Relaxed structures: I41/amd Mo2N(001) on P-4m2 HgCdTe2(001) [zincblende (100)]

5 cells of Mo2N(001) on 4 of HgCdTe2(001), with [120] along [010]; the film is strained by −3.1% and −3.1% in the plane and +6.8% along its normal. The learned potential PET-MAD placed the film on the substrate, for up to three pairs of terminations. DFT then relaxed up to 6 Å on each side of the interface, with the rest of the substrate held and the rest of the film rigid, and the same atoms of each slab alone.

The interface (16 Cd, 16 Hg, 60 Mo, 30 N and 32 Te atoms), relaxed in r2SCAN+rVV10:
154
Lattice="0 9.2178 0 -9.2178 0 0 0 0 50.4" pbc="T T F"
Hg 0.001 0.001 7.044
Hg -4.608 4.61 7.044
Te -4.607 1.976 7.152
Te -0.002 2.632 7.162
Te -9.216 6.585 7.152
Te -4.611 7.241 7.162
Cd -6.909 2.296 8.853
Cd -2.306 2.296 8.855
Cd -6.915 6.905 8.855
Cd -2.3 6.905 8.853
Te -6.902 4.601 10.488
Te -2.317 4.601 10.487
Te -6.925 9.21 10.487
Te -2.294 9.21 10.488
Hg -4.609 0 12.135
Hg 0 0 12.135
Hg -4.609 4.609 12.135
Hg 0 4.609 12.135
Te -4.609 2.304 13.78
Te 0 2.304 13.78
Te -4.609 6.913 13.78
Te 0 6.913 13.78
Cd -6.913 2.304 15.412
Cd -2.304 2.304 15.412
Cd -6.913 6.913 15.412
Cd -2.304 6.913 15.412
Te -6.913 0 17.044
Te -2.304 0 17.044
Te -6.913 4.609 17.044
Te -2.304 4.609 17.044
Hg -4.609 0 18.69
Hg 0 0 18.69
Hg -4.609 4.609 18.69
Hg 0 4.609 18.69
Te -4.609 2.304 20.336
Te 0 2.304 20.336
Te -4.609 6.913 20.336
Te 0 6.913 20.336
Cd -6.913 2.304 21.968
Cd -2.304 2.304 21.968
Cd -6.913 6.913 21.968
Cd -2.304 6.913 21.968
Te -6.913 0 23.599
Te -2.304 0 23.599
Te -6.913 4.609 23.599
Te -2.304 4.609 23.599
Hg -4.609 0 25.245
Hg 0 0 25.245
Hg -4.609 4.609 25.245
Hg 0 4.609 25.245
Te -0.095 2.249 26.908
Te -4.641 2.297 26.868
Te -9.076 6.926 26.878
Te -4.603 6.96 26.933
Cd -6.963 3.133 28.225
Cd -2.19 7.122 28.433
Cd -6.826 5.946 28.51
Cd -2.408 2.196 28.578
Te -2.196 4.667 29.92
Hg -8.571 4.17 30.34
Te -2.354 0.02 30.56
Hg -4.747 5.723 30.617
Te -6.021 2.016 30.825
Te -7.867 7.565 30.804
N -8.856 1.121 32.598
N -3.269 2.945 32.622
N -1.464 6.608 32.611
N -5.132 8.486 32.675
Mo -7.001 0.2 32.815
N -6.964 4.791 32.777
Mo -2.367 4.783 32.837
Mo -3.295 7.584 32.85
Mo -0.559 8.471 32.795
Mo -4.215 1.11 32.859
Mo -1.465 1.982 32.864
Mo -7.88 2.937 32.885
Mo -5.155 3.79 32.881
Mo -8.78 5.788 32.867
Mo -6.084 6.662 32.901
Mo -2.369 0.183 34.623
Mo -0.564 3.879 34.605
Mo -4.175 5.697 34.627
Mo -8.818 1.083 34.707
Mo -6.044 2.023 34.653
Mo -3.314 2.943 34.747
Mo -1.438 6.652 34.721
Mo -7.908 7.551 34.655
Mo -6.989 4.797 34.833
Mo -5.137 8.48 34.754
N -6.984 0.182 34.948
N -1.446 2.029 34.94
N -5.13 3.886 34.997
N -8.851 5.701 34.992
N -3.29 7.552 34.952
N -2.374 0.185 36.768
N -6.062 2.025 36.781
N -0.535 3.865 36.774
N -4.216 5.716 36.776
N -7.915 7.56 36.781
Mo -4.21 1.111 36.978
Mo -7.91 2.945 36.976
Mo -2.377 4.787 36.971
Mo -6.065 6.639 36.976
Mo -0.538 8.478 36.98
Mo -6.987 0.184 37.101
Mo -1.459 2.032 37.1
Mo -5.156 3.882 37.114
Mo -8.828 5.707 37.112
Mo -3.303 7.559 37.102
Mo -2.378 0.187 38.924
Mo -8.832 1.107 38.855
Mo -6.065 2.03 38.924
Mo -3.302 2.95 38.855
Mo -0.534 3.874 38.924
Mo -6.989 4.794 38.855
Mo -4.221 5.718 38.924
Mo -1.458 6.637 38.855
Mo -7.909 7.561 38.924
Mo -5.145 8.481 38.855
N -4.221 1.105 39.125
N -7.908 2.949 39.125
N -2.377 4.793 39.125
N -6.064 6.636 39.125
N -0.533 8.48 39.125
N -8.823 1.107 40.99
N -3.292 2.951 40.99
N -6.979 4.795 40.99
N -1.449 6.638 40.99
N -5.136 8.482 40.99
Mo -6.986 0.188 41.131
Mo -1.455 2.031 41.131
Mo -5.142 3.875 41.131
Mo -8.829 5.719 41.131
Mo -3.299 7.562 41.131
Mo -4.217 1.105 41.262
Mo -7.904 2.949 41.262
Mo -2.373 4.792 41.262
Mo -6.06 6.636 41.262
Mo -0.529 8.479 41.262
Mo -2.333 0.169 43.021
Mo -8.866 1.117 43.022
Mo -6.02 2.013 43.021
Mo -3.335 2.961 43.022
Mo -0.489 3.856 43.021
Mo -7.022 4.805 43.022
Mo -4.176 5.7 43.021
Mo -1.491 6.648 43.022
Mo -7.863 7.543 43.021
Mo -5.178 8.492 43.022
N -7.018 0.212 43.378
N -1.487 2.056 43.378
N -5.175 3.9 43.378
N -8.862 5.743 43.378
N -3.331 7.587 43.378

The strained slab of I41/amd Mo2N(001) alone (60 Mo and 30 N atoms), relaxed in r2SCAN+rVV10:
90
Lattice="0 9.2178 0 -9.2178 0 0 0 0 24" pbc="T T F"
N -8.829 1.109 6.568
N -3.299 2.952 6.568
N -6.986 4.796 6.568
N -1.455 6.639 6.568
N -5.142 8.483 6.568
Mo -6.985 0.187 6.909
Mo -1.454 2.031 6.909
Mo -5.141 3.874 6.909
Mo -8.829 5.718 6.909
Mo -3.298 7.561 6.909
Mo -4.218 1.108 6.968
Mo -7.905 2.951 6.968
Mo -2.374 4.795 6.968
Mo -6.061 6.638 6.968
Mo -0.53 8.482 6.968
Mo -2.372 0.185 8.643
Mo -6.059 2.029 8.643
Mo -0.528 3.872 8.643
Mo -4.216 5.716 8.643
Mo -7.903 7.559 8.643
Mo -8.829 1.109 8.796
Mo -3.299 2.953 8.796
Mo -6.986 4.796 8.796
Mo -1.455 6.64 8.796
Mo -5.142 8.483 8.796
N -6.986 0.188 8.974
N -1.456 2.031 8.974
N -5.143 3.875 8.974
N -8.83 5.718 8.974
N -3.299 7.562 8.974
N -2.376 0.187 10.815
N -6.063 2.031 10.815
N -0.532 3.874 10.815
N -4.219 5.718 10.815
N -7.906 7.561 10.815
Mo -4.219 1.109 11.013
Mo -7.906 2.952 11.013
Mo -2.376 4.796 11.013
Mo -6.063 6.639 11.013
Mo -0.532 8.483 11.013
Mo -6.986 0.188 11.145
Mo -1.455 2.032 11.145
Mo -5.142 3.875 11.145
Mo -8.829 5.719 11.145
Mo -3.298 7.562 11.145
Mo -8.83 1.109 12.891
Mo -3.299 2.952 12.891
Mo -6.986 4.796 12.891
Mo -1.456 6.639 12.891
Mo -5.143 8.483 12.891
Mo -2.375 0.189 12.96
Mo -6.062 2.033 12.96
Mo -0.532 3.876 12.96
Mo -4.219 5.72 12.96
Mo -7.906 7.563 12.96
N -4.218 1.108 13.161
N -7.905 2.951 13.161
N -2.374 4.795 13.161
N -6.061 6.638 13.161
N -0.531 8.482 13.161
N -8.82 1.11 15.026
N -3.29 2.953 15.026
N -6.977 4.797 15.026
N -1.446 6.64 15.026
N -5.133 8.484 15.026
Mo -6.983 0.19 15.167
Mo -1.453 2.034 15.167
Mo -5.14 3.877 15.167
Mo -8.827 5.721 15.167
Mo -3.296 7.564 15.167
Mo -4.214 1.107 15.298
Mo -7.901 2.951 15.298
Mo -2.37 4.794 15.298
Mo -6.058 6.638 15.298
Mo -0.527 8.482 15.298
Mo -2.33 0.171 17.057
Mo -8.863 1.12 17.058
Mo -6.017 2.015 17.057
Mo -3.332 2.963 17.058
Mo -0.486 3.858 17.057
Mo -7.019 4.807 17.058
Mo -4.174 5.702 17.057
Mo -1.489 6.65 17.058
Mo -7.861 7.546 17.057
Mo -5.176 8.494 17.058
N -7.016 0.215 17.414
N -1.485 2.058 17.414
N -5.172 3.902 17.414
N -8.859 5.745 17.414
N -3.328 7.589 17.414
